Relaxed structures from a DFT study of Ru on Pt's site in free-standing monolayer 1T-PtS2

They can include metastable forms and reference structures, such as a clean host or a free molecule. Learned potentials proposed many of the starting structures, and made any amorphous part.

A slab (Pt24RuS50, charge -1, net moment 1 μB), relaxed in HSE06:
75
Lattice="17.6268 0 0 -8.8134 15.2653 0 0 0 18" pbc="T T F"
S 1.781 1.029 7.783
S 5.3 1.028 7.773
S 8.814 1.027 7.776
S 12.327 1.028 7.774
S 15.846 1.029 7.783
S 0 4.069 7.779
S 3.54 4.077 7.773
S 7.056 4.073 7.787
S 10.572 4.073 7.787
S 14.086 4.077 7.773
S -1.768 7.12 7.767
S 1.768 7.121 7.767
S 5.296 7.119 7.777
S 8.813 7.118 7.787
S 12.33 7.119 7.777
S -3.531 10.174 7.767
S 0 10.177 7.759
S 3.531 10.174 7.767
S 7.053 10.161 7.774
S 10.574 10.16 7.774
S -5.29 13.231 7.778
S -1.763 13.236 7.766
S 1.763 13.236 7.767
S 5.29 13.231 7.779
S 8.814 13.209 7.784
Ru 0 0 8.996
Pt 3.527 0 8.999
Pt 7.052 0 8.999
Pt 10.575 0 9
Pt 14.1 0 9
Pt -1.764 3.055 9
Pt 1.764 3.055 9
Pt 5.288 3.053 9.006
Pt 8.814 3.053 9.012
Pt 12.339 3.053 9.007
Pt -3.526 6.107 9
Pt 0 6.107 8.994
Pt 3.526 6.107 9
Pt 7.051 6.106 9.012
Pt 10.576 6.106 9.012
Pt -5.287 9.158 9
Pt -1.762 9.159 8.988
Pt 1.763 9.159 8.988
Pt 5.287 9.158 9
Pt 8.813 9.158 9.007
Pt -7.05 12.21 9
Pt -3.525 12.212 8.993
Pt 0 12.212 8.987
Pt 3.525 12.212 8.993
Pt 7.05 12.21 9
S 3.523 2.034 10.221
S 7.05 2.029 10.232
S 10.577 2.029 10.233
S 14.104 2.034 10.221
S 0 2.056 10.217
S -1.76 5.105 10.227
S 1.76 5.104 10.227
S 5.283 5.091 10.233
S 8.813 5.088 10.241
S 12.344 5.091 10.233
S -3.517 8.146 10.224
S 0 8.147 10.213
S 3.517 8.146 10.224
S 7.046 8.145 10.233
S 10.581 8.145 10.233
S -5.272 11.188 10.227
S -1.758 11.192 10.213
S 1.758 11.192 10.213
S 5.273 11.189 10.227
S 8.814 11.197 10.221
S -7.034 14.238 10.215
S -3.513 14.237 10.226
S 0 14.238 10.223
S 3.513 14.238 10.226
S 7.034 14.238 10.216

A slab (Pt24RuS50, charge -2), relaxed in r2SCAN+rVV10:
75
Lattice="17.6178 0 0 -8.8089 15.2574 0 0 0 18" pbc="T T F"
S -1.77 7.114 7.74
S 1.771 7.113 7.74
S -3.533 10.167 7.739
S 0 10.171 7.727
S 3.534 10.166 7.739
S -1.762 13.234 7.74
S 1.763 13.234 7.739
S 1.769 1.021 7.777
S 5.308 1.035 7.753
S 8.809 1.034 7.757
S 12.31 1.036 7.752
S 15.85 1.021 7.776
S 0.001 4.064 7.755
S 3.551 4.078 7.754
S 7.056 4.074 7.774
S 10.562 4.074 7.773
S 14.068 4.079 7.753
S 5.3 7.111 7.757
S 8.809 7.11 7.773
S 12.318 7.112 7.757
S 7.052 10.143 7.752
S 10.566 10.144 7.752
S -5.288 13.225 7.755
S 5.289 13.225 7.753
S 8.809 13.216 7.776
Ru 0 0.001 8.998
Pt 3.525 0 9
Pt 7.051 0 9
Pt 10.568 0 9
Pt 14.094 0 8.998
Pt -1.762 3.052 9
Pt 1.763 3.052 9.001
Pt 5.284 3.05 9.014
Pt 8.809 3.052 9.021
Pt 12.335 3.05 9.013
Pt -3.525 6.106 9
Pt 0 6.101 8.987
Pt 3.525 6.106 9.001
Pt 7.048 6.103 9.021
Pt 10.571 6.103 9.02
Pt -5.283 9.152 9
Pt -1.761 9.154 8.98
Pt 1.762 9.154 8.979
Pt 5.284 9.152 9
Pt 8.809 9.157 9.013
Pt -7.047 12.206 8.999
Pt -3.525 12.207 8.987
Pt 0 12.205 8.979
Pt 3.526 12.207 8.986
Pt 7.048 12.206 8.998
S 0 2.038 10.22
S 3.521 2.032 10.246
S 14.098 2.032 10.245
S -1.756 5.115 10.249
S 1.757 5.115 10.249
S -3.509 8.146 10.243
S 0 8.148 10.227
S 3.509 8.146 10.243
S -5.258 11.179 10.248
S -1.753 11.183 10.227
S 1.753 11.183 10.226
S 5.259 11.179 10.247
S 8.809 11.194 10.244
S -7.043 14.239 10.22
S -3.5 14.221 10.248
S 0.001 14.223 10.243
S 3.501 14.221 10.247
S 7.044 14.239 10.219
S 7.047 2.023 10.261
S 10.572 2.023 10.26
S 5.276 5.091 10.261
S 8.809 5.086 10.273
S 12.342 5.09 10.26
S 7.038 8.144 10.26
S 10.58 8.144 10.26

A slab (Pt24RuS50, charge -2), relaxed in HSE06:
75
Lattice="17.6268 0 0 -8.8134 15.2653 0 0 0 18" pbc="T T F"
S 0 10.177 7.737
S 1.774 1.024 7.8
S 5.312 1.039 7.775
S 8.813 1.038 7.78
S 12.315 1.039 7.774
S 15.854 1.024 7.799
S 0 4.062 7.779
S 3.555 4.08 7.776
S 7.06 4.077 7.803
S 10.566 4.077 7.803
S 14.072 4.081 7.775
S -1.774 7.116 7.755
S 1.774 7.116 7.755
S 5.306 7.113 7.78
S 8.814 7.113 7.803
S 12.321 7.113 7.78
S 7.057 10.146 7.775
S 10.57 10.146 7.775
S -3.538 10.171 7.755
S 3.538 10.171 7.755
S -5.295 13.235 7.778
S -1.764 13.244 7.755
S 1.764 13.244 7.755
S 5.296 13.234 7.778
S 8.813 13.219 7.8
Ru 0 0 9.001
Pt 3.525 0 9.001
Pt 7.054 0 9
Pt 10.573 0 9
Pt 14.102 0 9
Pt -1.763 3.053 9.001
Pt 1.763 3.053 9.001
Pt 5.287 3.052 9.019
Pt 8.813 3.053 9.029
Pt 12.34 3.052 9.018
Pt -3.527 6.109 9
Pt 0 6.105 8.982
Pt 3.527 6.109 9
Pt 7.051 6.106 9.029
Pt 10.576 6.106 9.029
Pt -5.286 9.156 9
Pt -1.762 9.159 8.971
Pt 1.763 9.16 8.971
Pt 5.286 9.157 9
Pt 8.814 9.161 9.019
Pt -7.051 12.212 9.001
Pt -3.526 12.213 8.982
Pt 0 12.212 8.971
Pt 3.527 12.213 8.982
Pt 7.051 12.212 9.001
S 0 2.049 10.204
S 3.519 2.031 10.224
S 7.05 2.022 10.245
S 10.577 2.022 10.245
S 14.109 2.031 10.223
S -1.756 5.12 10.227
S 1.757 5.121 10.227
S 5.276 5.095 10.245
S 12.351 5.094 10.245
S 7.04 8.149 10.245
S 10.588 8.149 10.245
S -3.507 8.152 10.22
S 0 8.153 10.197
S 3.508 8.152 10.22
S -5.257 11.184 10.227
S -1.753 11.189 10.197
S 1.753 11.189 10.197
S 5.257 11.184 10.227
S 8.814 11.203 10.223
S -7.041 14.242 10.203
S -3.5 14.226 10.227
S 0 14.227 10.22
S 3.501 14.227 10.226
S 7.039 14.241 10.204
S 8.814 5.089 10.263

A slab (Pt24RuS50, charge +1, net moment 3 μB), relaxed in rev-vdW-DF2:
75
Lattice="17.756 0 0 -8.878 15.3771 0 0 0 18" pbc="T T F"
S 1.768 1.018 7.702
S 5.306 1.014 7.731
S 8.875 1.016 7.731
S 12.444 1.018 7.734
S -0.001 4.097 7.728
S 3.549 4.1 7.713
S 7.101 4.098 7.721
S 10.66 4.097 7.726
S 14.219 4.089 7.733
S -1.77 7.174 7.734
S 1.772 7.176 7.73
S 5.319 7.182 7.731
S 8.88 7.178 7.72
S 12.436 7.182 7.731
S -3.551 10.262 7.737
S 0 10.251 7.739
S 3.549 10.257 7.73
S 7.102 10.256 7.714
S 10.654 10.274 7.728
S -5.334 13.333 7.74
S -1.786 13.321 7.738
S 1.78 13.322 7.736
S 5.327 13.33 7.729
S 8.882 13.317 7.669
S 16.037 0.985 7.779
Pt 3.534 -0.001 8.991
Pt 7.089 0 8.975
Pt 10.662 0 8.975
Pt -1.762 3.06 8.983
Pt 1.778 3.071 8.961
Pt 5.324 3.073 8.959
Pt 8.879 3.073 8.967
Pt 12.435 3.072 8.972
Pt -3.546 6.142 8.974
Pt 0.001 6.148 8.979
Pt 3.546 6.142 8.97
Pt 7.102 6.151 8.964
Pt 10.656 6.151 8.967
Pt -5.333 9.237 8.974
Pt -1.777 9.225 8.979
Pt 1.776 9.226 8.979
Pt 5.333 9.237 8.97
Pt 8.879 9.231 8.958
Pt -7.112 12.319 8.985
Pt -3.557 12.305 8.992
Pt -0.001 12.303 8.98
Pt 3.554 12.303 8.983
Pt 7.109 12.305 8.96
Ru -8.774 15.282 9.009
Pt 5.338 15.372 8.989
S 0.016 2.002 10.194
S 14.211 2.047 10.224
S 3.547 2.056 10.221
S 7.097 2.055 10.213
S 10.655 2.053 10.215
S -1.773 5.118 10.223
S 1.775 5.114 10.217
S 5.329 5.117 10.207
S 8.878 5.125 10.206
S 12.429 5.122 10.214
S -3.561 8.198 10.213
S -0.001 8.198 10.222
S 3.561 8.197 10.212
S 7.112 8.204 10.207
S 10.646 8.204 10.211
S -5.342 11.281 10.227
S -1.778 11.277 10.226
S 1.777 11.278 10.223
S 5.339 11.285 10.217
S 8.872 11.278 10.218
S -3.559 14.36 10.23
S -0.003 14.362 10.213
S 3.553 14.353 10.23
S 7.133 14.359 10.215
S -7.067 14.329 10.331

A slab (Pt24RuS50, net moment 2 μB), relaxed in rev-vdW-DF2:
75
Lattice="17.756 0 0 -8.878 15.3771 0 0 0 18" pbc="T T F"
S 1.756 1.014 7.718
S 5.306 1.018 7.703
S 8.875 1.024 7.691
S 12.445 1.024 7.705
S -0.005 4.095 7.706
S 3.554 4.102 7.685
S 7.102 4.097 7.689
S 10.66 4.097 7.695
S 14.214 4.088 7.705
S -1.776 7.175 7.692
S 1.774 7.175 7.689
S 5.329 7.175 7.683
S 8.881 7.179 7.689
S 12.428 7.18 7.692
S 7.102 10.248 7.684
S -3.556 10.262 7.698
S -0.004 10.254 7.693
S 3.551 10.253 7.689
S 10.649 10.274 7.704
S -5.339 13.334 7.725
S -1.787 13.326 7.698
S 1.777 13.328 7.692
S 5.329 13.335 7.705
S 8.877 13.35 7.718
S 16.046 0.988 7.765
Pt 7.093 0.001 8.939
Pt 10.658 0.001 8.937
Pt 1.774 3.075 8.943
Pt 5.323 3.075 8.934
Pt 8.879 3.075 8.936
Pt 12.435 3.073 8.946
Pt -3.549 6.147 8.937
Pt 0 6.151 8.939
Pt 3.551 6.152 8.931
Pt 7.103 6.151 8.931
Pt 10.655 6.151 8.936
Pt -5.332 9.234 8.94
Pt -1.778 9.227 8.937
Pt 1.774 9.227 8.933
Pt 5.326 9.226 8.931
Pt 8.877 9.23 8.934
Pt -0.002 12.304 8.936
Pt 3.551 12.302 8.939
Pt 7.102 12.303 8.943
Pt -1.768 3.066 8.965
Pt -7.107 12.314 8.974
Pt -3.555 12.304 8.954
Pt -5.339 15.376 8.974
Pt 5.339 15.375 8.965
Ru -8.787 15.325 9.13
S 0.019 2.049 10.188
S 10.654 2.05 10.184
S 14.208 2.048 10.203
S 3.55 2.061 10.196
S 7.101 2.053 10.182
S -1.776 5.135 10.191
S 1.779 5.134 10.183
S 5.328 5.126 10.173
S 8.879 5.126 10.179
S 12.43 5.126 10.184
S -3.557 8.2 10.176
S -0.001 8.204 10.179
S 3.551 8.201 10.175
S 7.103 8.201 10.173
S 10.651 8.202 10.182
S -5.327 11.272 10.2
S -1.774 11.276 10.186
S 1.773 11.276 10.179
S 5.321 11.269 10.183
S 8.868 11.273 10.196
S 3.543 14.348 10.191
S 7.114 14.336 10.186
S -3.546 14.355 10.2
S -0.001 14.358 10.176
S -7.046 14.321 10.317

A slab (Pt24RuS50, charge -1, net moment 1 μB), relaxed in rev-vdW-DF2:
75
Lattice="17.756 0 0 -8.878 15.3771 0 0 0 18" pbc="T T F"
S -1.779 7.173 7.75
S 1.779 7.173 7.75
S -3.556 10.249 7.749
S 3.556 10.25 7.75
S 0 10.251 7.744
S -1.776 13.332 7.749
S 1.776 13.332 7.749
S 1.777 1.026 7.772
S 5.338 1.034 7.751
S 8.878 1.033 7.755
S 12.418 1.034 7.752
S 15.979 1.026 7.772
S 0 4.099 7.758
S 3.565 4.107 7.752
S 7.106 4.103 7.763
S 10.65 4.103 7.763
S 14.191 4.106 7.752
S 5.333 7.172 7.756
S 8.878 7.172 7.763
S 12.423 7.172 7.755
S 7.104 10.237 7.752
S 10.652 10.236 7.752
S -5.328 13.327 7.758
S 5.328 13.327 7.758
S 8.878 13.324 7.772
Ru 0 0 8.998
Pt 3.551 0 8.999
Pt 7.103 0 9
Pt 10.653 0 9
Pt 14.205 0 8.999
Pt -1.775 3.075 8.999
Pt 1.775 3.075 8.999
Pt 5.327 3.075 9.004
Pt 8.878 3.075 9.008
Pt 12.429 3.075 9.004
Pt -3.551 6.151 9
Pt 0 6.151 8.996
Pt 3.551 6.151 9
Pt 7.102 6.151 9.009
Pt 10.654 6.151 9.009
Pt -5.327 9.226 9
Pt -1.776 9.226 8.991
Pt 1.776 9.226 8.992
Pt 5.327 9.226 9
Pt 8.878 9.226 9.004
Pt -7.103 12.302 9
Pt -3.551 12.302 8.996
Pt 0 12.302 8.991
Pt 3.551 12.302 8.996
Pt 7.103 12.302 9
S 3.55 2.049 10.241
S 14.206 2.049 10.241
S 0 2.052 10.227
S -1.774 5.14 10.248
S 1.774 5.14 10.248
S -3.545 8.205 10.245
S 0 8.205 10.237
S 3.545 8.205 10.245
S -5.313 11.271 10.248
S -1.772 11.275 10.237
S 1.772 11.275 10.237
S 5.313 11.271 10.248
S 8.878 11.278 10.242
S -3.54 14.343 10.247
S 0 14.345 10.244
S 3.539 14.343 10.248
S -7.101 14.351 10.227
S 7.101 14.351 10.227
S 7.102 2.045 10.25
S 10.654 2.045 10.25
S 5.322 5.127 10.251
S 8.878 5.126 10.256
S 12.434 5.127 10.25
S 7.099 8.204 10.251
S 10.657 8.204 10.251

A slab (Pt24RuS50, charge -2), relaxed in rev-vdW-DF2:
75
Lattice="17.756 0 0 -8.878 15.3771 0 0 0 18" pbc="T T F"
S -1.785 7.169 7.74
S 1.785 7.169 7.74
S -3.562 10.247 7.739
S 3.562 10.247 7.739
S 0 10.251 7.726
S -1.777 13.338 7.739
S 1.777 13.338 7.739
S 1.775 1.025 7.779
S 5.347 1.043 7.755
S 8.878 1.043 7.758
S 12.409 1.044 7.753
S 15.982 1.025 7.779
S 0 4.094 7.755
S 3.577 4.109 7.755
S 7.111 4.105 7.775
S 10.645 4.106 7.775
S 14.179 4.109 7.754
S 5.341 7.167 7.758
S 8.878 7.167 7.775
S 12.414 7.167 7.758
S 7.108 10.225 7.753
S 10.648 10.225 7.753
S -5.332 13.331 7.754
S 5.332 13.33 7.753
S 8.878 13.329 7.778
Ru 0 0.001 8.998
Pt 3.551 0 9
Pt 7.106 0 9
Pt 10.651 0 9
Pt 14.205 0 8.998
Pt -1.776 3.075 9
Pt 1.776 3.075 9.001
Pt 5.324 3.074 9.015
Pt 8.878 3.076 9.022
Pt 12.432 3.074 9.014
Pt 0 6.148 8.986
Pt -3.553 6.154 9
Pt 3.553 6.153 9.001
Pt 7.103 6.151 9.022
Pt 10.653 6.151 9.022
Pt -5.325 9.224 9
Pt -1.775 9.226 8.978
Pt 1.775 9.226 8.978
Pt 5.325 9.224 9
Pt 8.878 9.23 9.014
Pt -7.103 12.303 8.999
Pt -3.554 12.303 8.985
Pt 0 12.301 8.978
Pt 3.554 12.303 8.984
Pt 7.103 12.303 8.998
S 0 2.044 10.217
S 3.546 2.047 10.247
S 14.21 2.047 10.246
S -1.77 5.153 10.247
S 1.77 5.153 10.247
S -3.537 8.21 10.242
S 0 8.211 10.225
S 3.536 8.21 10.242
S -5.301 11.268 10.246
S -1.767 11.272 10.225
S 1.768 11.272 10.225
S 5.301 11.269 10.245
S 8.878 11.284 10.245
S -3.53 14.333 10.247
S 0 14.335 10.242
S 3.531 14.333 10.246
S -7.107 14.355 10.217
S 7.107 14.356 10.216
S 7.101 2.039 10.261
S 10.655 2.039 10.26
S 5.317 5.13 10.261
S 8.878 5.126 10.274
S 12.439 5.13 10.261
S 7.093 8.208 10.26
S 10.662 8.208 10.26
